Relaxed structures from a DFT study of a vacancy of Ga in InGaZnO4 (P2/m)

They can include metastable forms and reference structures, such as a clean host or a free molecule. Learned potentials proposed many of the starting structures, and made any amorphous part.

A periodic cell (Ga23In24O96Zn24, net moment 1 μB), relaxed in HSE06:
167
Lattice="-6.6269 -7.6318 8.5523 -6.6422 7.5823 -8.6074 -3.3892 -9.5682 -8.6349" pbc="T T T"
Zn -10.032 -1.954 -17.084
O -9.973 -2.189 -15.06
Ga -8.39 -2.958 -14.72
O -9.35 0.41 -13.552
O -13.314 -5.799 -12.873
O -6.694 -5.787 -12.777
O -8.382 -2.934 -12.754
O -10.02 -5.785 -12.701
O -11.629 -2.925 -12.651
O -8.267 2.825 -12.69
In -11.693 -4.875 -11.694
In -8.347 -4.871 -11.695
In -6.683 -1.977 -11.674
In -10.002 -2.127 -11.553
In -8.203 0.95 -11.598
O -11.723 -6.78 -10.686
O -6.753 -3.863 -10.67
O -8.429 -0.984 -10.748
O -8.391 -6.734 -10.561
O -10.021 -3.972 -10.519
Zn -11.712 -6.754 -8.703
Zn -6.699 -3.849 -8.678
Zn -8.35 -0.997 -8.705
Ga -13.361 -9.606 -8.624
Ga -8.381 -6.759 -8.608
Ga -10.021 -3.911 -8.571
Ga -11.654 -1.021 -8.627
Ga -5.027 -0.998 -8.593
Ga -6.663 1.868 -8.57
O -6.814 -7.758 -8.479
Zn -5.02 -6.72 -8.493
O -10.055 -2.012 -8.505
O -8.406 -4.871 -8.386
O -4.98 -4.699 -8.413
O -8.282 0.943 -8.367
O -6.715 3.744 -8.399
O -13.478 -7.69 -8.294
O -10.006 -7.663 -8.318
O -11.635 -4.823 -8.29
O -6.65 -1.89 -8.333
O -5.225 -6.539 -6.491
O -10.049 -3.869 -6.47
O -11.674 -1.026 -6.506
O -6.714 1.84 -6.465
O -8.371 4.678 -6.472
O -13.39 -9.678 -6.448
O -9.97 -9.565 -6.355
O -6.744 -9.615 -6.441
O -8.425 -6.766 -6.45
O -13.253 -3.819 -6.366
O -3.46 -3.849 -6.419
O -5.066 -0.997 -6.449
O -8.289 -0.949 -6.371
O -11.627 -6.709 -6.34
O -6.64 -3.762 -6.345
O -9.928 1.865 -6.347
O -4.899 4.725 -6.291
Ga -8.342 -10.527 -6.19
Ga -10.007 -7.685 -6.165
Ga -11.645 -4.819 -6.162
Zn -11.669 -10.575 -6.068
Zn -5.023 -10.509 -6.061
Zn -13.297 -7.769 -6.066
Zn -6.669 -7.672 -6.076
Zn -8.317 -4.826 -6.096
Ga -5.06 -4.798 -6.127
Ga -6.669 -1.907 -6.142
Zn -3.352 -1.906 -6.06
Ga -8.306 0.923 -6.141
Zn -6.653 3.8 -6.058
O -15.213 -6.89 -6.005
Zn -9.984 -1.945 -6.024
Zn -4.991 0.94 -6.04
O -8.341 -10.513 -4.236
O -9.992 -7.689 -4.215
O -11.631 -4.816 -4.228
O -5.034 -4.798 -4.164
O -13.267 -1.948 -4.21
O -6.673 -1.909 -4.198
O -8.288 0.913 -4.21
O -10.018 -13.416 -4.076
O -11.627 -10.56 -4.077
O -13.235 -7.686 -4.084
O -6.631 -7.636 -4.058
O -8.309 -4.779 -4.101
O -9.96 -1.903 -4.056
O -3.302 -1.912 -4.077
O -4.969 0.953 -4.063
O -11.629 0.907 -4.045
In -8.342 -12.417 -3.206
In -9.938 1.861 -3.157
In -9.989 -9.589 -3.089
In -6.68 -9.57 -3.103
In -11.603 -6.724 -3.098
In -8.347 -6.707 -3.114
In -13.268 -3.839 -3.114
In -9.97 -3.844 -3.089
In -6.685 -3.805 -3.086
In -3.339 -3.833 -3.112
In -4.988 -0.975 -3.085
In -11.663 -12.463 -3.024
In -5.134 -6.621 -2.972
In -11.626 -0.982 -2.987
In -8.31 -0.97 -3.044
In -1.669 -0.97 -3.003
In -6.635 1.874 -3.046
In -3.318 1.88 -3.009
O -3.356 -5.835 -2.175
O -11.74 -14.358 -2.062
O -8.25 -14.272 -2.091
O -6.717 -11.494 -2.096
O -8.34 -8.623 -2.104
O -9.989 -5.768 -2.096
O -11.634 -2.939 -2.089
O -5.01 -2.905 -2.089
O -6.656 -0.043 -2.061
O -9.919 -11.484 -1.977
O -11.641 -8.635 -1.98
O -4.94 -8.562 -2.035
O -13.239 -5.747 -1.977
O -8.314 -2.876 -1.952
O -1.688 -2.921 -1.952
O -3.359 -0.043 -1.958
O -6.732 -5.703 -1.935
O -9.924 0.029 -1.936
Ga -8.38 -14.342 -0.241
O -9.915 -15.232 -0.083
Zn -6.686 -11.479 -0.113
Zn -8.314 -8.607 -0.114
Zn -9.964 -5.763 -0.104
Zn -3.351 -5.749 -0.123
Zn -11.611 -2.914 -0.092
Zn -5.003 -2.889 -0.103
Zn -6.644 -0.031 -0.073
Ga -10.004 -11.483 -0.04
Ga -6.694 -5.742 0.023
Ga -8.325 -2.894 0.003
Ga -1.697 -2.875 0.007
Ga -3.352 -0.04 -0.007
O -5.068 -6.722 0.089
O -1.775 -1.016 0.136
O -10.026 -9.595 0.171
O -6.6 -9.534 0.22
O -11.683 -6.745 0.158
O -6.711 -3.864 0.19
O -11.51 -1 0.199
O -8.357 -1.01 0.199
O -8.39 -12.533 0.309
O -8.275 -6.686 0.292
O -9.905 -3.84 0.283
O -3.304 -3.832 0.276
O -4.951 -0.967 0.326
O -6.677 -5.782 2.128
O -8.332 -2.929 2.149
O -8.23 -8.575 2.237
O -9.885 -5.731 2.259
O -4.928 -2.854 2.292
Ga -3.312 -3.822 2.429
Zn -8.373 -12.312 2.49
Ga -6.625 -9.527 2.477
Ga -8.28 -6.698 2.491
Ga -9.923 -3.855 2.472
Zn -4.996 -6.691 2.6
Zn -6.64 -3.847 2.58
O -8.284 -6.7 4.419
In -6.654 -5.744 5.677
O -6.669 -7.693 6.573

A periodic cell (Ga23In24O96Zn24, charge -2, net moment 1 μB), relaxed in HSE06:
167
Lattice="-6.6269 -7.6318 8.5523 -6.6422 7.5823 -8.6074 -3.3892 -9.5682 -8.6349" pbc="T T T"
Zn -10.011 -1.974 -17.112
O -9.949 -2.227 -15.12
Ga -8.359 -2.951 -14.726
O -13.312 -5.777 -12.856
O -6.701 -5.772 -12.78
O -8.34 -2.929 -12.786
O -9.999 -5.754 -12.707
O -11.657 -2.915 -12.679
O -8.316 2.804 -12.659
O -9.988 -0.055 -12.631
In -11.667 -4.818 -11.7
In -8.359 -4.815 -11.679
In -10.001 -1.932 -11.713
In -8.376 0.873 -11.652
In -6.689 -1.966 -11.649
O -11.691 -6.742 -10.717
O -6.732 -3.868 -10.658
O -8.396 -6.708 -10.566
O -5.134 -6.7 -10.604
O -10.011 -3.856 -10.56
O -8.322 -1.053 -10.62
Zn -11.682 -6.741 -8.734
Zn -6.693 -3.846 -8.67
Zn -8.343 -1.004 -8.664
Ga -8.379 -6.744 -8.611
Ga -10.021 -3.878 -8.626
Ga -5.021 -0.99 -8.589
Ga -6.68 1.862 -8.592
O -6.813 -7.745 -8.488
Zn -5.015 -6.712 -8.495
O -13.386 -7.735 -8.444
O -8.416 -4.852 -8.409
O -4.968 -4.688 -8.403
O -10.064 -2.001 -8.377
O -6.714 3.739 -8.402
O -9.991 -7.665 -8.331
O -11.619 -4.807 -8.314
O -6.621 -1.895 -8.277
O -8.285 0.944 -8.272
O -14.863 -6.687 -6.581
O -13.372 -9.667 -6.492
O -6.749 -9.605 -6.462
O -8.417 -6.759 -6.467
O -5.208 -6.532 -6.503
O -8.355 4.693 -6.457
O -11.614 -6.713 -6.357
O -10.047 -3.904 -6.439
O -3.429 -3.851 -6.432
O -11.694 -1.03 -6.434
O -5.047 -0.989 -6.417
O -6.693 1.859 -6.44
O -9.966 -9.555 -6.346
O -13.257 -3.848 -6.349
O -6.637 -3.774 -6.343
O -8.272 -0.952 -6.332
O -9.931 1.886 -6.311
O -4.88 4.729 -6.322
Ga -8.342 -10.52 -6.17
Ga -9.998 -7.676 -6.157
Ga -11.647 -4.829 -6.158
Ga -8.298 0.935 -6.152
Zn -11.667 -10.568 -6.078
Zn -5.013 -10.483 -6.06
Zn -13.294 -7.765 -6.069
Zn -6.655 -7.662 -6.058
Zn -8.318 -4.825 -6.084
Ga -5.037 -4.788 -6.125
Zn -9.989 -1.961 -6.065
Ga -6.652 -1.913 -6.14
Zn -6.636 3.815 -6.06
Zn -3.345 -1.918 -6.036
Zn -4.985 0.949 -6.038
O -8.342 -10.514 -4.226
O -10.003 -7.675 -4.212
O -11.652 -4.839 -4.218
O -5.013 -4.768 -4.18
O -13.294 -1.983 -4.203
O -6.657 -1.93 -4.194
O -8.284 0.924 -4.214
O -11.639 -10.543 -4.09
O -13.289 -7.686 -4.101
O -6.668 -7.653 -4.068
O -8.299 -4.796 -4.089
O -9.958 -1.934 -4.078
O -3.307 -1.917 -4.053
O -4.959 0.962 -4.058
O -10.005 -13.421 -4.034
O -11.637 0.921 -4.019
In -8.333 -12.416 -3.148
In -9.992 -9.575 -3.108
In -6.672 -9.557 -3.073
In -11.654 -6.731 -3.095
In -8.319 -6.713 -3.081
In -4.98 -6.71 -3.108
In -13.304 -3.883 -3.097
In -9.975 -3.865 -3.104
In -6.655 -3.849 -3.07
In -8.3 -0.988 -3.088
In -4.99 -0.97 -3.08
In -9.934 1.874 -3.133
In -6.632 1.893 -3.071
In -11.663 -12.452 -3.04
In -3.349 -3.83 -3.049
In -11.626 -1.006 -3.03
In -1.671 -0.972 -2.999
In -3.321 1.898 -2.996
O -6.704 -11.477 -2.087
O -8.36 -8.631 -2.084
O -10.002 -5.783 -2.099
O -11.642 -2.965 -2.104
O -5.029 -2.875 -2.063
O -6.663 -0.03 -2.079
O -8.22 -14.264 -2.037
O -9.948 -11.453 -1.993
O -11.636 -8.628 -1.974
O -13.308 -5.793 -1.98
O -6.647 -5.754 -1.965
O -3.381 -5.695 -2.018
O -8.307 -2.896 -1.968
O -9.902 -0.011 -1.987
O -5.051 -8.624 -1.913
O -1.684 -2.902 -1.925
O -3.365 -0.033 -1.947
O -9.927 -15.25 -0.216
Ga -8.363 -14.35 -0.119
Ga -9.996 -11.465 -0.052
Zn -6.684 -11.47 -0.108
Zn -8.317 -8.602 -0.099
Zn -9.955 -5.77 -0.108
Zn -3.365 -5.732 -0.061
Zn -11.601 -2.922 -0.107
Zn -5.006 -2.887 -0.082
Zn -6.637 -0.026 -0.095
Ga -5.037 -8.61 0.001
Ga -6.67 -5.762 -0.017
Ga -8.307 -2.913 -0.019
Ga -1.695 -2.864 0.028
Ga -9.937 -0.055 -0.042
Ga -3.357 -0.031 0.006
O -11.477 -1.009 0.149
O -1.78 -1.006 0.14
O -8.39 -12.465 0.178
O -10.03 -9.579 0.182
O -11.688 -6.739 0.163
O -5.068 -6.732 0.215
O -6.705 -3.886 0.172
O -8.329 -1.033 0.184
O -6.633 -9.542 0.324
O -8.26 -6.68 0.265
O -9.889 -3.846 0.276
O -3.306 -3.795 0.336
O -4.958 -0.96 0.329
O -6.7 -5.766 2.159
O -8.316 -2.93 2.156
O -8.248 -8.553 2.275
O -9.873 -5.728 2.262
O -4.941 -2.844 2.304
Zn -8.369 -12.369 2.538
Ga -6.644 -9.545 2.473
Ga -8.272 -6.686 2.544
Ga -9.912 -3.85 2.475
Ga -3.308 -3.8 2.453
Zn -5.011 -6.683 2.609
Zn -6.636 -3.854 2.625
O -8.285 -6.687 4.463
In -6.625 -5.733 5.8
O -6.657 -7.733 6.57

A periodic cell (Ga23In24O96Zn24, charge -1), relaxed in HSE06:
167
Lattice="-6.6269 -7.6318 8.5523 -6.6422 7.5823 -8.6074 -3.3892 -9.5682 -8.6349" pbc="T T T"
Zn -10.032 -1.965 -17.088
O -9.976 -2.256 -15.094
Ga -8.371 -2.961 -14.743
O -9.416 0.275 -13.248
O -13.307 -5.781 -12.868
O -6.693 -5.778 -12.779
O -8.337 -2.939 -12.785
O -10.014 -5.766 -12.701
O -11.633 -2.912 -12.674
O -8.257 2.897 -12.642
In -11.677 -4.845 -11.68
In -8.346 -4.846 -11.687
In -9.961 -2.04 -11.7
In -6.664 -1.961 -11.658
In -8.225 0.956 -11.648
O -11.72 -6.764 -10.689
O -6.74 -3.855 -10.665
O -8.397 -0.998 -10.726
O -8.397 -6.719 -10.564
O -10.007 -3.894 -10.557
Zn -11.732 -6.75 -8.692
Zn -6.699 -3.839 -8.674
Ga -11.645 -1.021 -8.658
Zn -8.345 -0.992 -8.72
Ga -13.351 -9.602 -8.623
Ga -8.401 -6.748 -8.607
Ga -10.025 -3.889 -8.609
Ga -5.007 -0.999 -8.582
Ga -6.661 1.867 -8.574
O -6.833 -7.75 -8.481
Zn -5.032 -6.717 -8.491
O -10.05 -1.997 -8.459
O -8.416 -4.856 -8.407
O -4.977 -4.692 -8.412
O -6.712 3.745 -8.399
O -13.491 -7.693 -8.307
O -10.022 -7.661 -8.328
O -11.624 -4.814 -8.32
O -6.638 -1.878 -8.324
O -8.281 0.947 -8.331
O -13.385 -9.665 -6.471
O -6.761 -9.609 -6.453
O -8.454 -6.755 -6.466
O -5.256 -6.525 -6.498
O -10.06 -3.881 -6.465
O -11.694 -1.047 -6.486
O -6.701 1.846 -6.458
O -8.371 4.673 -6.474
O -9.977 -9.554 -6.351
O -11.67 -6.711 -6.35
O -13.281 -3.85 -6.38
O -3.435 -3.867 -6.432
O -6.647 -3.756 -6.361
O -5.047 -1.004 -6.44
O -8.282 -0.948 -6.356
O -9.93 1.868 -6.326
O -4.885 4.715 -6.31
Ga -8.354 -10.521 -6.182
Ga -10.043 -7.672 -6.16
Ga -11.662 -4.824 -6.16
Ga -5.054 -4.783 -6.151
Ga -8.302 0.927 -6.155
Zn -11.677 -10.559 -6.062
Zn -5.043 -10.509 -6.075
Zn -6.697 -7.666 -6.09
Zn -8.328 -4.817 -6.1
Ga -6.663 -1.902 -6.145
Zn -3.327 -1.932 -6.055
Zn -6.645 3.807 -6.057
Zn -13.452 -7.734 -6.038
Zn -9.989 -1.95 -6.048
Zn -4.98 0.939 -6.047
O -15.314 -6.942 -5.905
O -8.333 -10.507 -4.232
O -9.976 -7.678 -4.214
O -11.625 -4.812 -4.221
O -5.016 -4.758 -4.192
O -13.262 -1.951 -4.195
O -6.663 -1.911 -4.2
O -8.28 0.921 -4.215
O -10.012 -13.412 -4.063
O -11.613 -10.557 -4.072
O -13.184 -7.696 -4.069
O -6.622 -7.64 -4.081
O -8.292 -4.779 -4.104
O -9.952 -1.903 -4.065
O -3.297 -1.898 -4.073
O -4.967 0.965 -4.068
O -11.628 0.912 -4.044
In -8.332 -12.41 -3.191
In -9.932 1.87 -3.165
In -9.974 -9.581 -3.087
In -6.656 -9.557 -3.087
In -11.594 -6.719 -3.091
In -8.314 -6.703 -3.11
In -5.038 -6.627 -3.114
In -13.262 -3.836 -3.083
In -9.961 -3.845 -3.103
In -6.664 -3.814 -3.08
In -3.326 -3.815 -3.084
In -8.304 -0.969 -3.057
In -4.985 -0.965 -3.093
In -6.637 1.888 -3.052
In -11.654 -12.454 -3.019
In -11.615 -0.981 -2.993
In -1.665 -0.966 -2.997
In -3.32 1.892 -3.012
O -11.751 -14.348 -2.063
O -8.243 -14.272 -2.09
O -6.71 -11.483 -2.088
O -8.325 -8.616 -2.105
O -4.899 -8.538 -2.067
O -9.969 -5.765 -2.098
O -3.365 -5.786 -2.133
O -11.615 -2.938 -2.085
O -5.007 -2.886 -2.084
O -6.654 -0.034 -2.07
O -9.909 -11.478 -1.965
O -11.608 -8.634 -1.962
O -13.243 -5.758 -1.969
O -6.662 -5.727 -1.971
O -8.303 -2.878 -1.961
O -3.362 -0.03 -1.958
O -1.682 -2.891 -1.922
O -9.911 0.033 -1.944
Ga -8.396 -14.361 -0.234
O -9.943 -15.246 -0.147
Zn -6.698 -11.491 -0.086
Zn -8.297 -8.61 -0.111
Zn -9.949 -5.766 -0.106
Zn -3.354 -5.747 -0.128
Zn -11.601 -2.919 -0.088
Zn -5.003 -2.887 -0.099
Zn -6.649 -0.024 -0.082
Ga -9.986 -11.49 -0.017
Ga -6.671 -5.753 -0.014
Ga -8.314 -2.897 -0.006
Ga -1.699 -2.868 0.024
Ga -3.367 -0.033 -0.007
O -5.057 -6.734 0.139
O -1.793 -1.008 0.144
O -10.007 -9.596 0.184
O -6.584 -9.537 0.181
O -11.672 -6.741 0.169
O -6.706 -3.876 0.171
O -11.497 -1.003 0.178
O -8.349 -1.015 0.188
O -8.394 -12.561 0.301
O -8.254 -6.685 0.271
O -9.889 -3.844 0.281
O -3.309 -3.827 0.293
O -4.964 -0.964 0.323
O -6.677 -5.775 2.133
O -8.321 -2.922 2.149
O -8.214 -8.577 2.234
O -9.866 -5.735 2.258
O -4.935 -2.848 2.295
Ga -3.317 -3.821 2.435
Ga -6.629 -9.563 2.498
Ga -8.261 -6.701 2.499
Ga -9.909 -3.856 2.472
Zn -8.418 -12.511 2.555
Zn -5.001 -6.707 2.59
Zn -6.639 -3.851 2.594
O -8.279 -6.696 4.427
In -6.648 -5.741 5.703
O -6.661 -7.702 6.573

A periodic cell (Ga23In24O96Zn24, charge -2, net moment 1 μB), relaxed in HSE06:
167
Lattice="-6.6269 -7.6318 8.5523 -6.6422 7.5823 -8.6074 -3.3892 -9.5682 -8.6349" pbc="T T T"
Zn -10.034 -1.969 -17.094
O -9.979 -2.257 -15.101
Ga -8.374 -2.957 -14.737
O -9.384 0.294 -13.305
O -13.312 -5.782 -12.867
O -6.696 -5.778 -12.778
O -8.342 -2.939 -12.784
O -10.015 -5.768 -12.702
O -11.64 -2.917 -12.675
O -8.26 2.903 -12.646
In -11.68 -4.846 -11.679
In -8.35 -4.844 -11.688
In -9.975 -2.036 -11.69
In -6.671 -1.961 -11.658
In -8.233 0.953 -11.667
O -11.721 -6.765 -10.691
O -6.744 -3.857 -10.664
O -8.4 -0.994 -10.726
O -8.4 -6.721 -10.565
O -5.129 -6.717 -10.614
O -10.01 -3.896 -10.556
Zn -11.73 -6.751 -8.696
Zn -6.702 -3.839 -8.671
Zn -8.349 -0.991 -8.721
Ga -13.352 -9.603 -8.628
Ga -8.402 -6.751 -8.608
Ga -10.025 -3.891 -8.607
Ga -11.653 -1.025 -8.644
Ga -5.011 -0.999 -8.581
Ga -6.664 1.867 -8.579
O -6.833 -7.752 -8.484
Zn -5.035 -6.718 -8.493
O -8.416 -4.86 -8.407
O -4.98 -4.695 -8.419
O -10.05 -2.001 -8.448
O -6.713 3.745 -8.398
O -13.487 -7.697 -8.317
O -10.022 -7.664 -8.331
O -11.626 -4.816 -8.321
O -6.642 -1.879 -8.322
O -8.282 0.947 -8.321
O -13.387 -9.666 -6.473
O -6.763 -9.611 -6.458
O -8.452 -6.758 -6.469
O -5.258 -6.528 -6.503
O -10.059 -3.886 -6.464
O -11.692 -1.045 -6.482
O -6.701 1.849 -6.456
O -8.372 4.674 -6.473
O -9.979 -9.557 -6.353
O -11.663 -6.713 -6.355
O -13.279 -3.857 -6.377
O -3.437 -3.87 -6.436
O -6.646 -3.761 -6.363
O -5.05 -1.003 -6.44
O -8.282 -0.949 -6.354
O -9.931 1.87 -6.322
O -4.888 4.719 -6.31
Ga -8.356 -10.523 -6.181
Ga -10.04 -7.675 -6.159
Ga -11.661 -4.828 -6.159
Ga -8.303 0.927 -6.158
Zn -11.68 -10.56 -6.062
Zn -5.044 -10.509 -6.072
Zn -6.697 -7.668 -6.085
Zn -8.328 -4.82 -6.1
Ga -5.054 -4.788 -6.143
Zn -9.988 -1.952 -6.053
Ga -6.665 -1.905 -6.145
Zn -3.333 -1.935 -6.055
Zn -6.647 3.807 -6.058
Zn -13.432 -7.733 -6.045
O -15.265 -6.918 -5.954
Zn -4.983 0.939 -6.047
O -8.339 -10.511 -4.232
O -9.98 -7.68 -4.214
O -11.626 -4.816 -4.221
O -5.019 -4.76 -4.191
O -13.265 -1.952 -4.204
O -6.665 -1.914 -4.2
O -8.281 0.921 -4.216
O -10.016 -13.413 -4.061
O -11.619 -10.559 -4.073
O -13.18 -7.7 -4.073
O -6.634 -7.647 -4.082
O -8.294 -4.782 -4.105
O -9.954 -1.906 -4.069
O -3.302 -1.901 -4.073
O -4.968 0.963 -4.068
O -11.633 0.913 -4.046
In -8.337 -12.413 -3.187
In -9.936 1.868 -3.165
In -9.98 -9.583 -3.087
In -6.665 -9.561 -3.083
In -11.598 -6.721 -3.086
In -8.318 -6.706 -3.106
In -5.041 -6.641 -3.107
In -13.265 -3.837 -3.087
In -9.963 -3.847 -3.105
In -6.666 -3.818 -3.08
In -3.33 -3.819 -3.081
In -8.306 -0.971 -3.062
In -4.988 -0.968 -3.092
In -6.64 1.886 -3.055
In -11.658 -12.454 -3.017
In -11.619 -0.983 -3.003
In -1.668 -0.969 -3.003
In -3.324 1.89 -3.011
O -8.247 -14.276 -2.086
O -6.716 -11.487 -2.083
O -8.335 -8.62 -2.097
O -9.972 -5.765 -2.094
O -3.363 -5.789 -2.131
O -11.619 -2.938 -2.087
O -5.011 -2.886 -2.08
O -6.657 -0.035 -2.071
O -9.916 -11.478 -1.966
O -11.613 -8.636 -1.96
O -4.932 -8.558 -2.036
O -13.249 -5.759 -1.972
O -6.665 -5.73 -1.967
O -8.307 -2.88 -1.96
O -3.364 -0.032 -1.957
O -1.683 -2.89 -1.922
O -9.914 0.03 -1.948
O -9.947 -15.25 -0.154
Ga -8.398 -14.364 -0.225
Zn -6.701 -11.494 -0.085
Zn -8.304 -8.61 -0.106
Zn -9.952 -5.766 -0.105
Zn -3.355 -5.749 -0.129
Zn -11.603 -2.919 -0.091
Zn -5.006 -2.89 -0.097
Zn -6.651 -0.027 -0.083
Ga -9.989 -11.491 -0.017
Ga -6.673 -5.754 -0.012
Ga -8.317 -2.898 -0.007
Ga -1.701 -2.869 0.022
Ga -3.369 -0.036 -0.007
O -1.794 -1.009 0.143
O -10.014 -9.598 0.186
O -6.599 -9.543 0.224
O -11.675 -6.741 0.169
O -5.06 -6.732 0.153
O -6.71 -3.876 0.175
O -11.499 -1.003 0.174
O -8.352 -1.016 0.188
O -8.397 -12.56 0.292
O -8.258 -6.684 0.277
O -9.893 -3.843 0.283
O -3.31 -3.827 0.296
O -4.967 -0.966 0.323
O -6.683 -5.773 2.138
O -8.225 -8.574 2.242
O -8.324 -2.922 2.151
O -9.871 -5.732 2.259
O -4.938 -2.849 2.294
Ga -3.318 -3.821 2.435
Zn -8.407 -12.498 2.548
Ga -6.634 -9.564 2.482
Ga -8.267 -6.7 2.502
Ga -9.913 -3.854 2.473
Zn -5.003 -6.704 2.586
Zn -6.642 -3.851 2.596
O -8.283 -6.694 4.43
In -6.65 -5.742 5.708
O -6.664 -7.706 6.57

A periodic cell (Ga23In24O96Zn24, charge -1, net moment 2 μB), relaxed in HSE06:
167
Lattice="-6.6269 -7.6318 8.5523 -6.6422 7.5823 -8.6074 -3.3892 -9.5682 -8.6349" pbc="T T T"
Zn -10.007 -2.005 -17.156
O -9.942 -2.234 -15.163
Ga -8.327 -2.96 -14.727
O -13.339 -5.795 -12.825
O -6.68 -5.782 -12.759
O -8.358 -2.925 -12.803
O -9.99 -5.761 -12.704
O -11.643 -2.912 -12.724
O -8.324 2.823 -12.667
O -10.021 -0.069 -12.637
In -11.669 -4.827 -11.713
In -8.363 -4.815 -11.676
In -10.008 -1.937 -11.69
In -6.693 -1.95 -11.671
In -8.379 0.879 -11.7
O -11.677 -6.737 -10.711
O -6.736 -3.859 -10.669
O -8.371 -6.716 -10.562
O -5.095 -6.71 -10.56
O -10.019 -3.854 -10.57
O -8.33 -1.041 -10.639
Zn -11.686 -6.747 -8.714
Zn -6.715 -3.828 -8.68
Zn -8.349 -0.994 -8.678
Ga -14.988 -6.748 -8.566
Ga -8.385 -6.734 -8.613
Ga -10.04 -3.874 -8.625
Ga -5.027 -0.979 -8.607
Ga -6.685 1.852 -8.606
O -13.351 -7.788 -8.54
O -6.789 -7.731 -8.453
Zn -5.038 -6.688 -8.55
O -8.424 -4.844 -8.424
O -4.99 -4.698 -8.414
O -10.07 -1.992 -8.397
O -6.713 3.73 -8.387
O -9.978 -7.672 -8.341
O -11.638 -4.8 -8.326
O -6.626 -1.887 -8.29
O -8.286 0.944 -8.271
O -14.817 -6.646 -6.672
O -5.204 -6.516 -6.556
O -13.374 -9.656 -6.511
O -6.752 -9.607 -6.47
O -8.41 -6.753 -6.483
O -10.056 -3.903 -6.463
O -3.428 -3.846 -6.452
O -9.958 -9.556 -6.359
O -11.605 -6.709 -6.379
O -6.635 -3.774 -6.361
O -11.696 -1.024 -6.435
O -5.047 -0.993 -6.421
O -6.695 1.846 -6.426
O -8.359 4.68 -6.439
O -13.26 -3.823 -6.339
O -8.274 -0.953 -6.329
O -9.933 1.883 -6.316
O -4.872 4.723 -6.309
Ga -8.349 -10.532 -6.165
Ga -10.002 -7.672 -6.177
Ga -11.665 -4.828 -6.176
Zn -11.669 -10.559 -6.103
Zn -5.023 -10.498 -6.086
Zn -13.362 -7.716 -6.108
Zn -6.663 -7.663 -6.089
Zn -8.331 -4.814 -6.096
Ga -5.028 -4.753 -6.119
Zn -9.992 -1.963 -6.078
Ga -6.654 -1.908 -6.146
Ga -8.303 0.932 -6.136
Zn -6.632 3.794 -6.057
Zn -3.343 -1.918 -6.039
Zn -4.986 0.94 -6.035
O -8.344 -10.53 -4.227
O -10 -7.67 -4.233
O -11.655 -4.832 -4.229
O -5.017 -4.785 -4.195
O -13.289 -1.948 -4.179
O -6.653 -1.938 -4.2
O -8.303 0.925 -4.196
O -11.655 -10.53 -4.116
O -13.296 -7.679 -4.123
O -6.653 -7.648 -4.117
O -8.297 -4.797 -4.106
O -9.958 -1.951 -4.092
O -10.011 -13.41 -4.033
O -3.309 -1.91 -4.047
O -11.632 0.91 -4.008
O -4.953 0.954 -4.048
In -11.668 -12.428 -3.06
In -8.341 -12.424 -3.075
In -10 -9.565 -3.137
In -6.677 -9.56 -3.107
In -11.662 -6.726 -3.118
In -8.324 -6.712 -3.113
In -4.99 -6.711 -3.081
In -13.305 -3.884 -3.11
In -9.978 -3.872 -3.115
In -6.659 -3.853 -3.077
In -3.346 -3.829 -3.052
In -8.3 -0.999 -3.105
In -4.993 -0.977 -3.075
In -6.635 1.884 -3.068
In -11.614 -1.02 -3.038
In -1.671 -0.97 -3.006
In -9.945 1.869 -3.049
In -3.319 1.894 -3.001
O -6.682 -11.461 -2.106
O -8.353 -8.622 -2.115
O -10.003 -5.786 -2.113
O -11.647 -2.964 -2.102
O -5.027 -2.888 -2.069
O -6.664 -0.043 -2.08
O -8.28 -14.294 -1.969
O -9.997 -11.43 -2.018
O -11.642 -8.618 -1.993
O -13.314 -5.787 -1.991
O -6.659 -5.765 -1.976
O -3.377 -5.701 -2.029
O -8.309 -2.909 -1.976
O -9.917 -0.066 -1.993
O -5.069 -8.631 -1.927
O -1.675 -2.88 -1.917
O -3.341 -0.026 -1.931
Zn -6.698 -11.453 -0.109
Ga -10.008 -11.441 -0.068
Zn -8.322 -8.598 -0.128
Zn -9.956 -5.777 -0.128
Zn -3.36 -5.734 -0.065
Zn -11.601 -2.952 -0.111
Zn -5.002 -2.896 -0.082
Zn -6.639 -0.035 -0.096
O -9.962 -15.27 -0.034
Ga -5.046 -8.607 -0.004
Ga -6.671 -5.768 -0.025
Ga -8.305 -2.928 -0.03
Ga -1.693 -2.886 0.03
Ga -9.932 -0.074 -0.045
Ga -3.354 -0.033 0.007
O -8.419 -12.392 0.067
O -10.039 -9.561 0.164
O -11.689 -6.732 0.161
O -5.069 -6.73 0.196
O -6.703 -3.896 0.168
O -8.329 -1.054 0.186
O -11.5 -1.029 0.171
O -1.756 -1.007 0.193
O -6.644 -9.522 0.32
O -8.262 -6.681 0.279
O -9.889 -3.858 0.283
O -3.3 -3.798 0.329
O -4.946 -0.963 0.318
O -6.691 -5.768 2.173
O -8.315 -2.935 2.163
O -8.251 -8.549 2.301
O -9.872 -5.734 2.289
O -4.937 -2.851 2.291
Zn -8.365 -12.435 2.507
Ga -6.647 -9.536 2.472
Ga -8.268 -6.686 2.531
Ga -9.901 -3.859 2.476
Ga -3.314 -3.813 2.482
Zn -5.001 -6.685 2.611
Zn -6.632 -3.851 2.618
O -8.262 -6.674 4.483
In -6.604 -5.72 5.722
O -6.652 -7.692 6.628
